Relaxed structures from a DFT study of B on Ge's site at the Lomer edge dislocation in Ge (Fd-3m)

They can include metastable forms and reference structures, such as a clean host or a free molecule. Learned potentials proposed many of the starting structures, and made any amorphous part.

The defect in the dipole's cell (BGe559), relaxed in r2SCAN:
560
Lattice="19.962 -20.1924 -2.0262 19.9653 20.1924 1.9898 0 0 16.0607" pbc="T T T"
Ge 19.996 -18.03 -0.018
Ge 22.121 -16.596 -0.022
Ge 18.102 -16.549 -0.02
Ge 20.489 -12.274 -0.021
Ge 24.5 -12.272 -0.025
Ge 16.585 -12.222 -0.016
Ge 12.659 -12.098 -0.013
Ge 10.648 -10.771 -0.01
Ge 14.661 -10.772 -0.016
Ge 18.556 -10.801 -0.018
Ge 22.498 -10.822 -0.024
Ge 26.568 -10.846 -0.026
Ge 8.644 -6.778 -0.007
Ge 12.641 -6.777 -0.012
Ge 16.521 -6.612 -0.016
Ge 20.397 -6.492 -0.022
Ge 24.433 -6.447 -0.025
Ge 28.563 -6.299 -0.027
Ge 32.658 -6.298 -0.03
Ge 10.642 -5.482 -0.009
Ge 6.778 -5.271 -0.007
Ge 14.509 -5.27 -0.012
Ge 18.358 -5.058 -0.019
Ge 22.338 -5.032 -0.022
Ge 26.404 -4.948 -0.025
Ge 34.813 -4.944 -0.03
Ge 30.61 -4.761 -0.027
Ge 9.396 -1.315 -0.009
Ge 11.889 -1.316 -0.009
Ge 5.632 -0.825 -0.003
Ge 15.652 -0.824 -0.016
Ge 1.599 -0.744 0
Ge 19.692 -0.745 -0.019
Ge 23.746 -0.685 -0.02
Ge 37.487 -0.684 -0.035
Ge 27.879 -0.526 -0.019
Ge 33.351 -0.466 0.005
Ge 31.939 1.506 0.229
Ge 19.673 -19.445 1.989
Ge 22.326 -15.161 1.984
Ge 18.342 -15.135 1.984
Ge 20.384 -13.703 1.984
Ge 24.418 -13.741 1.982
Ge 16.476 -13.62 1.969
Ge 10.644 -9.432 1.996
Ge 14.664 -9.43 1.99
Ge 18.561 -9.405 1.988
Ge 22.502 -9.368 1.983
Ge 26.572 -9.34 1.981
Ge 30.608 -9.33 1.979
Ge 8.629 -8.11 2
Ge 12.659 -8.109 1.995
Ge 16.591 -7.984 1.991
Ge 20.489 -7.922 1.986
Ge 24.502 -7.916 1.982
Ge 28.583 -7.82 1.98
Ge 10.643 -4.179 1.998
Ge 6.867 -3.909 2.001
Ge 14.42 -3.908 1.995
Ge 18.174 -3.64 1.987
Ge 22.161 -3.595 1.984
Ge 26.282 -3.482 1.981
Ge 34.946 -3.483 1.976
Ge 30.625 -3.223 1.979
Ge 8.87 -2.605 1.998
Ge 12.416 -2.606 1.999
Ge 5.188 -2.223 2.004
Ge 16.098 -2.221 1.992
Ge 20.054 -2.154 1.989
Ge 24.08 -2.107 1.986
Ge 37.144 -2.102 1.972
Ge 28.257 -1.959 1.982
Ge 32.99 -1.943 1.976
Ge 8.265 1.969 2.001
Ge 13.013 1.968 1.995
Ge 4.085 2.112 2.005
Ge 17.188 2.111 1.991
Ge 21.217 2.157 1.988
Ge 25.188 2.227 1.985
Ge 35.965 2.252 1.973
Ge 28.856 2.632 1.977
B 32.32 2.657 1.982
Ge 10.639 3.239 1.998
Ge 6.29 3.494 2.001
Ge 14.985 3.493 1.995
Ge 19.106 3.599 1.992
Ge 23.102 3.638 1.989
Ge 34.088 3.736 1.976
Ge 26.857 3.926 1.982
Ge 30.784 4.031 1.98
Ge 8.619 7.829 1.999
Ge 12.669 7.829 1.997
Ge 16.749 7.921 1.994
Ge 20.76 7.92 1.99
Ge 24.661 7.981 1.985
Ge 28.598 8.099 1.983
Ge 10.644 9.339 1.998
Ge 14.68 9.348 1.995
Ge 18.749 9.372 1.993
Ge 22.689 9.399 1.987
Ge 26.592 9.42 1.985
Ge 24.732 13.578 1.986
Ge 16.822 13.748 1.993
Ge 20.854 13.702 1.991
Ge 22.894 15.131 1.989
Ge 18.914 15.164 1.991
Ge 31.938 1.506 3.733
Ge 33.351 -0.466 3.947
Ge 34.435 5.204 3.919
Ge 30.632 5.432 3.937
Ge 20.041 -18.035 3.996
Ge 18.16 -16.551 3.993
Ge 22.147 -16.593 3.992
Ge 20.488 -12.275 3.992
Ge 24.499 -12.272 3.989
Ge 16.572 -12.237 3.98
Ge 12.659 -12.092 3.996
Ge 10.646 -10.77 4.003
Ge 14.663 -10.77 3.997
Ge 18.547 -10.811 3.988
Ge 22.497 -10.822 3.99
Ge 26.567 -10.846 3.988
Ge 8.644 -6.778 4.008
Ge 12.642 -6.777 4.002
Ge 16.521 -6.612 3.998
Ge 20.398 -6.492 3.992
Ge 24.432 -6.447 3.989
Ge 28.563 -6.299 3.987
Ge 32.658 -6.298 3.985
Ge 10.642 -5.482 4.006
Ge 6.778 -5.271 4.008
Ge 14.509 -5.271 4.003
Ge 18.358 -5.058 3.995
Ge 22.339 -5.031 3.992
Ge 26.404 -4.948 3.988
Ge 34.813 -4.944 3.983
Ge 30.61 -4.761 3.985
Ge 9.396 -1.316 4.005
Ge 11.89 -1.317 4.006
Ge 5.632 -0.825 4.011
Ge 15.652 -0.824 3.999
Ge 1.599 -0.745 4.013
Ge 19.692 -0.745 3.996
Ge 23.745 -0.686 3.992
Ge 37.486 -0.683 3.98
Ge 27.879 -0.525 3.983
Ge 7.861 0.551 4.009
Ge 13.422 0.552 4.002
Ge 3.755 0.692 4.012
Ge 17.531 0.692 3.999
Ge 21.581 0.748 3.995
Ge 25.632 0.826 3.992
Ge 35.609 0.829 3.97
Ge 29.435 1.333 3.951
Ge 10.643 4.776 4.005
Ge 6.431 4.957 4.008
Ge 14.853 4.957 4.002
Ge 18.918 5.034 3.999
Ge 22.9 5.057 3.994
Ge 26.745 5.274 3.991
Ge 8.59 6.309 4.006
Ge 12.694 6.309 4.004
Ge 16.825 6.453 4.002
Ge 20.859 6.491 3.998
Ge 24.734 6.613 3.995
Ge 28.639 6.745 3.972
Ge 32.609 6.761 3.985
Ge 18.748 10.826 4.001
Ge 22.687 10.793 3.995
Ge 26.59 10.76 3.993
Ge 14.681 10.854 4.003
Ge 24.663 12.207 3.994
Ge 16.747 12.28 4.002
Ge 20.759 12.275 3.998
Ge 12.669 12.374 4.004
Ge 23.08 16.55 3.997
Ge 19.095 16.598 4
Ge 21.202 18.037 3.996
Ge 32.39 2.595 5.912
Ge 19.679 -19.442 6.003
Ge 22.334 -15.159 6
Ge 18.355 -15.134 6.001
Ge 20.393 -13.7 6.001
Ge 24.424 -13.739 5.998
Ge 16.517 -13.582 6.006
Ge 10.643 -9.433 6.011
Ge 14.665 -9.43 6.005
Ge 18.559 -9.41 5.997
Ge 22.502 -9.369 5.998
Ge 26.572 -9.34 5.996
Ge 30.608 -9.33 5.994
Ge 8.629 -8.111 6.015
Ge 12.659 -8.11 6.009
Ge 16.592 -7.984 6.005
Ge 20.487 -7.925 5.997
Ge 24.502 -7.916 5.997
Ge 28.583 -7.82 5.994
Ge 10.642 -4.18 6.013
Ge 6.866 -3.909 6.016
Ge 14.419 -3.91 6.011
Ge 18.172 -3.641 6.002
Ge 22.158 -3.597 5.999
Ge 26.278 -3.482 5.993
Ge 34.927 -3.458 5.975
Ge 30.612 -3.219 5.99
Ge 8.869 -2.605 6.013
Ge 12.416 -2.607 6.014
Ge 5.187 -2.223 6.019
Ge 16.097 -2.222 6.007
Ge 20.052 -2.154 6.004
Ge 24.076 -2.107 6
Ge 37.139 -2.1 5.984
Ge 28.249 -1.954 5.989
Ge 32.959 -1.907 5.96
Ge 8.272 1.969 6.016
Ge 13.013 1.968 6.01
Ge 4.102 2.111 6.02
Ge 17.185 2.111 6.006
Ge 21.212 2.156 6.002
Ge 25.17 2.222 5.997
Ge 36.047 2.232 5.98
Ge 28.864 2.601 5.967
Ge 10.642 3.239 6.013
Ge 6.3 3.494 6.016
Ge 14.985 3.493 6.01
Ge 19.103 3.599 6.007
Ge 23.093 3.641 6.003
Ge 26.856 3.902 5.99
Ge 34.372 3.924 5.98
Ge 30.629 4.186 5.981
Ge 8.619 7.829 6.014
Ge 12.669 7.829 6.012
Ge 16.75 7.921 6.009
Ge 20.761 7.919 6.005
Ge 24.662 7.981 6.002
Ge 28.61 8.082 5.982
Ge 10.644 9.339 6.013
Ge 14.681 9.348 6.011
Ge 18.75 9.372 6.008
Ge 22.69 9.4 6.004
Ge 26.602 9.409 5.994
Ge 24.732 13.579 6.001
Ge 16.822 13.748 6.011
Ge 20.854 13.702 6.007
Ge 22.894 15.132 6.004
Ge 18.914 15.163 6.007
Ge 20.044 -18.035 8.012
Ge 22.15 -16.592 8.008
Ge 18.167 -16.547 8.01
Ge 20.492 -12.273 8.01
Ge 24.502 -12.271 8.006
Ge 16.593 -12.212 8.015
Ge 12.661 -12.086 8.018
Ge 10.646 -10.766 8.021
Ge 14.667 -10.766 8.015
Ge 18.563 -10.794 8.012
Ge 22.5 -10.82 8.006
Ge 26.569 -10.845 8.004
Ge 8.643 -6.78 8.023
Ge 12.641 -6.78 8.018
Ge 16.521 -6.614 8.014
Ge 20.393 -6.499 8.008
Ge 24.431 -6.447 8.004
Ge 28.561 -6.298 8.001
Ge 32.657 -6.296 7.999
Ge 10.642 -5.483 8.021
Ge 6.778 -5.271 8.023
Ge 14.509 -5.273 8.018
Ge 18.358 -5.059 8.011
Ge 22.335 -5.035 8.007
Ge 26.403 -4.946 8.002
Ge 34.805 -4.93 7.987
Ge 30.609 -4.76 7.997
Ge 9.396 -1.316 8.02
Ge 11.889 -1.317 8.021
Ge 5.634 -0.825 8.027
Ge 15.651 -0.825 8.014
Ge 1.601 -0.746 8.029
Ge 19.687 -0.746 8.011
Ge 23.733 -0.689 8.007
Ge 37.486 -0.684 7.993
Ge 27.844 -0.544 8.001
Ge 33.384 -0.538 7.995
Ge 7.863 0.552 8.024
Ge 13.422 0.552 8.017
Ge 3.758 0.692 8.027
Ge 17.528 0.692 8.014
Ge 21.574 0.748 8.01
Ge 25.613 0.827 8.007
Ge 35.613 0.837 7.99
Ge 29.374 1.328 7.989
Ge 31.866 1.337 7.964
Ge 10.644 4.776 8.021
Ge 6.435 4.957 8.023
Ge 14.853 4.957 8.018
Ge 18.918 5.034 8.014
Ge 22.9 5.057 8.011
Ge 26.753 5.262 7.999
Ge 34.475 5.268 7.996
Ge 30.62 5.473 7.997
Ge 8.592 6.309 8.022
Ge 12.694 6.309 8.019
Ge 16.825 6.453 8.017
Ge 20.859 6.492 8.014
Ge 24.741 6.606 8.007
Ge 28.621 6.769 8.003
Ge 32.612 6.779 7.999
Ge 18.749 10.825 8.017
Ge 22.688 10.793 8.012
Ge 26.594 10.753 8.003
Ge 14.681 10.854 8.018
Ge 24.667 12.202 8.006
Ge 16.748 12.279 8.017
Ge 20.76 12.274 8.014
Ge 12.669 12.374 8.018
Ge 23.079 16.55 8.013
Ge 19.092 16.599 8.014
Ge 21.2 18.039 8.011
Ge 19.679 -19.443 10.019
Ge 22.334 -15.159 10.017
Ge 18.355 -15.134 10.022
Ge 20.393 -13.7 10.017
Ge 24.424 -13.739 10.013
Ge 16.518 -13.581 10.024
Ge 10.643 -9.433 10.03
Ge 14.666 -9.429 10.024
Ge 18.558 -9.41 10.028
Ge 22.503 -9.368 10.015
Ge 26.572 -9.339 10.012
Ge 30.608 -9.328 10.009
Ge 8.629 -8.11 10.032
Ge 12.659 -8.11 10.027
Ge 16.592 -7.983 10.023
Ge 20.487 -7.925 10.021
Ge 24.503 -7.914 10.013
Ge 28.583 -7.817 10.011
Ge 10.642 -4.18 10.028
Ge 6.867 -3.909 10.031
Ge 14.419 -3.91 10.025
Ge 18.172 -3.642 10.018
Ge 22.157 -3.598 10.014
Ge 26.275 -3.485 10.011
Ge 34.942 -3.481 10.007
Ge 30.61 -3.229 10.009
Ge 8.869 -2.605 10.028
Ge 12.416 -2.607 10.029
Ge 5.188 -2.223 10.034
Ge 16.097 -2.222 10.022
Ge 20.051 -2.154 10.019
Ge 24.074 -2.107 10.015
Ge 37.141 -2.1 10.003
Ge 28.245 -1.957 10.012
Ge 32.973 -1.952 10.006
Ge 8.273 1.968 10.032
Ge 13.013 1.968 10.025
Ge 4.104 2.11 10.035
Ge 17.184 2.11 10.021
Ge 21.209 2.155 10.018
Ge 25.165 2.221 10.015
Ge 36.059 2.226 10.004
Ge 28.847 2.603 10.008
Ge 32.385 2.602 10.012
Ge 10.642 3.239 10.028
Ge 6.302 3.494 10.031
Ge 14.984 3.493 10.025
Ge 19.101 3.599 10.022
Ge 23.089 3.64 10.019
Ge 26.844 3.908 10.012
Ge 34.382 3.913 10.007
Ge 30.617 4.18 10.009
Ge 8.621 7.83 10.029
Ge 12.67 7.83 10.027
Ge 16.75 7.922 10.025
Ge 20.76 7.92 10.022
Ge 24.666 7.975 10.016
Ge 28.6 8.098 10.013
Ge 10.645 9.34 10.028
Ge 14.681 9.349 10.026
Ge 18.749 9.374 10.025
Ge 22.692 9.396 10.018
Ge 26.594 9.419 10.016
Ge 24.735 13.573 10.016
Ge 20.852 13.703 10.021
Ge 16.816 13.757 10.019
Ge 22.896 15.128 10.019
Ge 18.913 15.166 10.021
Ge 20.041 -18.035 12.028
Ge 18.16 -16.551 12.028
Ge 22.147 -16.593 12.024
Ge 20.488 -12.275 12.027
Ge 24.499 -12.272 12.022
Ge 12.659 -12.091 12.038
Ge 10.646 -10.77 12.038
Ge 14.663 -10.77 12.032
Ge 18.547 -10.811 12.037
Ge 22.497 -10.821 12.022
Ge 26.567 -10.845 12.02
Ge 8.643 -6.778 12.039
Ge 12.641 -6.777 12.034
Ge 16.521 -6.612 12.031
Ge 20.397 -6.492 12.025
Ge 24.432 -6.446 12.021
Ge 28.561 -6.298 12.02
Ge 32.657 -6.296 12.017
Ge 10.642 -5.482 12.036
Ge 6.777 -5.271 12.039
Ge 14.509 -5.271 12.033
Ge 18.358 -5.058 12.027
Ge 22.338 -5.031 12.024
Ge 26.403 -4.946 12.022
Ge 34.805 -4.93 12.025
Ge 30.609 -4.76 12.021
Ge 9.396 -1.316 12.036
Ge 11.889 -1.317 12.036
Ge 5.633 -0.826 12.042
Ge 15.65 -0.825 12.029
Ge 1.601 -0.747 12.044
Ge 19.687 -0.746 12.027
Ge 23.733 -0.69 12.024
Ge 37.486 -0.684 12.012
Ge 27.844 -0.544 12.024
Ge 33.384 -0.538 12.017
Ge 7.863 0.552 12.039
Ge 13.421 0.552 12.032
Ge 3.758 0.692 12.043
Ge 17.528 0.692 12.029
Ge 21.574 0.748 12.026
Ge 25.613 0.826 12.024
Ge 35.613 0.837 12.016
Ge 29.374 1.328 12.027
Ge 10.644 4.775 12.036
Ge 6.435 4.957 12.039
Ge 14.853 4.957 12.033
Ge 18.918 5.033 12.03
Ge 22.9 5.057 12.027
Ge 26.754 5.262 12.025
Ge 34.476 5.268 12.017
Ge 30.62 5.473 12.022
Ge 8.592 6.309 12.037
Ge 12.694 6.309 12.035
Ge 16.825 6.453 12.032
Ge 20.86 6.491 12.029
Ge 24.741 6.606 12.025
Ge 28.622 6.769 12.024
Ge 32.612 6.778 12.015
Ge 18.744 10.832 12.031
Ge 22.687 10.793 12.024
Ge 26.594 10.753 12.029
Ge 14.68 10.856 12.034
Ge 24.666 12.203 12.026
Ge 16.742 12.29 12.032
Ge 20.759 12.275 12.027
Ge 12.669 12.377 12.035
Ge 23.08 16.549 12.026
Ge 19.094 16.599 12.03
Ge 21.202 18.037 12.026
Ge 16.572 -12.238 12.052
Ge 31.865 1.336 12.058
Ge 19.673 -19.444 14.035
Ge 22.325 -15.161 14.034
Ge 18.343 -15.135 14.038
Ge 20.384 -13.703 14.033
Ge 24.418 -13.741 14.029
Ge 10.644 -9.432 14.045
Ge 14.664 -9.429 14.039
Ge 18.561 -9.404 14.036
Ge 22.503 -9.368 14.03
Ge 26.572 -9.34 14.027
Ge 30.608 -9.329 14.025
Ge 8.629 -8.11 14.047
Ge 12.659 -8.108 14.041
Ge 16.591 -7.984 14.038
Ge 20.489 -7.921 14.032
Ge 24.503 -7.915 14.028
Ge 28.583 -7.82 14.026
Ge 10.642 -4.179 14.044
Ge 6.866 -3.908 14.047
Ge 14.419 -3.908 14.041
Ge 18.172 -3.64 14.033
Ge 22.159 -3.595 14.031
Ge 26.278 -3.482 14.03
Ge 34.927 -3.458 14.038
Ge 30.613 -3.219 14.028
Ge 8.869 -2.604 14.043
Ge 12.416 -2.606 14.044
Ge 5.187 -2.222 14.05
Ge 16.098 -2.221 14.037
Ge 20.052 -2.154 14.035
Ge 24.077 -2.105 14.033
Ge 37.139 -2.101 14.021
Ge 28.25 -1.955 14.035
Ge 8.272 1.969 14.047
Ge 13.013 1.968 14.04
Ge 17.185 2.11 14.036
Ge 21.212 2.156 14.034
Ge 25.171 2.221 14.033
Ge 36.047 2.231 14.028
Ge 28.864 2.6 14.049
Ge 10.642 3.238 14.044
Ge 6.3 3.494 14.046
Ge 14.985 3.493 14.041
Ge 19.103 3.599 14.038
Ge 23.093 3.64 14.036
Ge 26.856 3.901 14.035
Ge 34.372 3.923 14.033
Ge 30.629 4.185 14.038
Ge 8.619 7.829 14.045
Ge 12.669 7.83 14.042
Ge 16.749 7.922 14.04
Ge 20.761 7.92 14.035
Ge 24.662 7.981 14.029
Ge 28.61 8.081 14.045
Ge 10.644 9.34 14.043
Ge 14.681 9.349 14.041
Ge 18.749 9.374 14.037
Ge 22.689 9.4 14.032
Ge 26.603 9.408 14.038
Ge 24.731 13.579 14.031
Ge 20.853 13.702 14.036
Ge 16.816 13.757 14.045
Ge 22.893 15.132 14.034
Ge 18.913 15.165 14.037
Ge 16.476 -13.622 14.062
Ge 32.959 -1.907 14.053
Ge 4.102 2.11 14.051
Ge 32.39 2.595 14.111
Ge 13.423 0.552 16.048
Ge 17.531 0.692 16.044
Ge 21.582 0.748 16.042
Ge 25.633 0.827 16.041
Ge 35.609 0.828 16.036
Ge 14.852 4.957 16.048
Ge 18.918 5.034 16.045
Ge 22.9 5.057 16.042
Ge 26.745 5.273 16.033
Ge 12.694 6.309 16.05
Ge 16.825 6.453 16.047
Ge 20.859 6.492 16.044
Ge 24.734 6.613 16.037
Ge 32.608 6.763 16.028
Ge 18.749 10.825 16.046
Ge 22.687 10.794 16.04
Ge 26.59 10.76 16.038
Ge 14.681 10.854 16.049
Ge 24.663 12.207 16.038
Ge 16.748 12.279 16.047
Ge 20.759 12.275 16.043
Ge 19.092 16.599 16.045
Ge 23.078 16.551 16.043
Ge 21.2 18.039 16.043
Ge 7.861 0.551 16.055
Ge 3.755 0.692 16.058
Ge 29.437 1.331 16.066
Ge 10.642 4.776 16.051
Ge 6.431 4.957 16.054
Ge 34.432 5.204 16.095
Ge 30.634 5.431 16.082
Ge 8.59 6.309 16.052
Ge 28.639 6.743 16.056
Ge 12.669 12.374 16.05
